Relaxed structures: Im-3m Li(110) on Ccce AuSn4(010)

15 cells of Li(110) on 3 of AuSn4(010), with [1-1-1] along [101]; the film is strained by +2.8% and −2.9% in the plane and −0.5% along its normal. The learned potential PET-MAD placed the film on the substrate, for up to three pairs of terminations. DFT then relaxed up to 6 Å on each side of the interface, with the rest of the substrate held and the rest of the film rigid, and the same atoms of each slab alone.

The interface (Au12Li75Sn48), relaxed in r2SCAN+rVV10:
135
Lattice="6.5157 6.5326 0 -13.0314 6.5326 0 0 0 34.56" pbc="T T F"
Au -6.519 6.525 6.824
Au -0.003 6.525 6.824
Au -6.519 13.058 6.824
Sn -1.86 1.823 7.209
Sn -4.662 4.696 7.204
Sn 1.854 4.696 7.204
Sn -8.376 8.356 7.209
Sn -1.86 8.356 7.209
Sn -4.662 11.229 7.204
Sn 1.808 1.851 7.265
Sn -8.334 4.671 7.269
Sn -1.818 4.671 7.269
Sn -4.708 8.383 7.265
Sn 1.807 8.383 7.265
Sn -8.334 11.204 7.269
Sn 1.076 1.084 10.07
Sn -2.182 2.194 10.101
Sn -4.335 4.349 10.101
Sn 2.18 4.349 10.101
Sn -7.588 5.458 10.071
Sn -1.073 5.458 10.071
Sn 5.443 5.458 10.071
Sn -5.44 7.616 10.07
Sn 1.076 7.616 10.07
Sn -8.697 8.726 10.101
Sn -2.182 8.726 10.101
Sn -4.335 10.882 10.101
Au -6.516 3.266 11.624
Au 0 3.266 11.624
Au -9.774 6.533 11.624
Au -3.258 6.533 11.624
Au 3.258 6.533 11.624
Au -6.516 9.799 11.624
Sn -1.035 1.094 13.148
Sn -1.034 7.627 13.148
Sn -4.293 2.153 13.197
Sn -2.223 4.371 13.185
Sn 4.293 4.371 13.189
Sn -5.477 5.433 13.157
Sn 1.039 5.434 13.154
Sn -7.547 7.628 13.152
Sn -10.812 8.681 13.202
Sn -4.295 8.685 13.202
Sn -2.22 10.909 13.193
Sn -5.481 11.966 13.153
Sn -0.844 2.002 15.946
Sn 0.864 4.45 15.933
Sn -5.658 4.482 15.949
Sn -1.991 5.628 15.894
Sn 4.494 5.648 15.89
Sn -8.516 5.655 15.901
Sn -11.007 7.369 15.9
Sn -4.473 7.365 15.898
Sn 2.004 7.377 15.896
Sn -7.331 8.534 15.949
Sn -0.846 8.56 15.938
Sn -5.68 11.019 15.94
Au -3.252 3.237 16.511
Au -9.748 9.762 16.499
Au -3.261 9.79 16.479
Li -0.005 6.491 17.811
Li 6.487 6.541 17.849
Li -6.456 6.487 17.868
Li -1.227 3.869 18.134
Li -3.871 5.221 18.127
Li 2.562 5.208 18.108
Li -9.016 7.744 18.104
Li -2.534 7.816 18.11
Li 3.892 7.776 18.125
Li -5.226 9.071 18.107
Li 1.225 9.124 18.121
Li -7.774 10.486 18.106
Li -3.996 11.794 18.102
Li 1.356 2.511 18.153
Li -7.861 3.979 18.157
Li -3.329 3.136 20.499
Li -5.783 4.734 20.545
Li -1.473 5.597 20.505
Li -10.985 7.215 20.517
Li 1.267 7.29 20.461
Li -9.214 9.57 20.489
Li -6.376 11.501 20.536
Li -0.645 1.81 20.562
Li 1.156 4.266 20.609
Li -8.522 5.792 20.556
Li 3.903 6.082 20.641
Li -3.924 7.039 20.575
Li -6.682 8.139 20.573
Li -1.142 8.824 20.635
Li -3.897 10.029 20.553
Li 1.044 1.686 23.086
Li -2.431 2.121 23.086
Li 3.216 3.863 23.086
Li -0.259 4.299 23.086
Li -3.734 4.734 23.086
Li -7.209 5.17 23.086
Li -10.684 5.605 23.086
Li 5.388 6.041 23.086
Li 1.913 6.476 23.086
Li -1.562 6.912 23.086
Li -5.037 7.347 23.086
Li -8.512 7.783 23.086
Li 0.61 9.089 23.086
Li -2.865 9.525 23.086
Li -6.34 9.96 23.086
Li -0.695 1.89 25.492
Li -4.17 2.326 25.492
Li 1.477 4.068 25.492
Li -1.998 4.503 25.492
Li -5.473 4.939 25.492
Li -8.948 5.374 25.492
Li 3.649 6.245 25.492
Li 0.174 6.681 25.492
Li -3.301 7.116 25.492
Li -6.776 7.552 25.492
Li -10.251 7.987 25.492
Li -1.129 9.294 25.492
Li -4.604 9.729 25.492
Li -8.079 10.165 25.492
Li -5.907 12.342 25.492
Li 1.038 1.684 27.843
Li -2.437 2.119 27.843
Li 3.21 3.861 27.843
Li -0.265 4.297 27.843
Li -3.74 4.732 27.843
Li -7.215 5.168 27.843
Li -10.69 5.603 27.843
Li 5.382 6.039 27.843
Li 1.907 6.474 27.843
Li -1.568 6.91 27.843
Li -5.043 7.345 27.843
Li -8.518 7.781 27.843
Li 0.604 9.087 27.843
Li -2.871 9.523 27.843
Li -6.346 9.958 27.843

The strained slab of Im-3m Li(110) alone (Li75), relaxed in r2SCAN+rVV10:
75
Lattice="6.5157 6.5326 0 -13.0314 6.5326 0 0 0 23.04" pbc="T T F"
Li 1.047 1.669 6.766
Li -2.428 2.105 6.766
Li 3.219 3.847 6.766
Li -0.256 4.282 6.766
Li -3.731 4.718 6.766
Li -7.206 5.153 6.766
Li -10.681 5.589 6.766
Li 5.391 6.024 6.766
Li 1.916 6.46 6.766
Li -1.559 6.895 6.766
Li -5.034 7.331 6.766
Li -8.509 7.766 6.766
Li 0.613 9.073 6.766
Li -2.862 9.508 6.766
Li -6.337 9.944 6.766
Li -0.686 1.879 9.116
Li -4.161 2.314 9.116
Li 1.486 4.056 9.116
Li -1.989 4.492 9.116
Li -5.464 4.927 9.116
Li -8.939 5.363 9.116
Li 3.658 6.234 9.116
Li 0.183 6.669 9.116
Li -3.292 7.105 9.116
Li -6.767 7.54 9.116
Li -10.242 7.976 9.116
Li -1.12 9.282 9.116
Li -4.595 9.718 9.116
Li -8.07 10.153 9.116
Li -5.898 12.331 9.116
Li 1.054 1.67 11.517
Li -2.421 2.105 11.517
Li 3.226 3.847 11.517
Li -0.249 4.283 11.517
Li -3.724 4.718 11.517
Li -7.199 5.154 11.517
Li -10.674 5.589 11.517
Li 5.398 6.025 11.517
Li 1.923 6.46 11.517
Li -1.552 6.896 11.517
Li -5.027 7.331 11.517
Li -8.502 7.767 11.517
Li 0.62 9.073 11.517
Li -2.855 9.509 11.517
Li -6.33 9.944 11.517
Li -0.685 1.874 13.923
Li -4.16 2.31 13.923
Li 1.487 4.052 13.923
Li -1.988 4.487 13.923
Li -5.463 4.923 13.923
Li -8.938 5.358 13.923
Li 3.658 6.23 13.923
Li 0.184 6.665 13.923
Li -3.292 7.101 13.923
Li -6.767 7.536 13.923
Li -10.242 7.972 13.923
Li -1.12 9.278 13.923
Li -4.595 9.713 13.923
Li -8.07 10.149 13.923
Li -5.898 12.326 13.923
Li 1.048 1.668 16.274
Li -2.427 2.103 16.274
Li 3.22 3.845 16.274
Li -0.255 4.281 16.274
Li -3.73 4.716 16.274
Li -7.205 5.152 16.274
Li -10.681 5.587 16.274
Li 5.392 6.023 16.274
Li 1.916 6.458 16.274
Li -1.558 6.894 16.274
Li -5.034 7.329 16.274
Li -8.509 7.765 16.274
Li 0.613 9.071 16.274
Li -2.862 9.507 16.274
Li -6.337 9.942 16.274
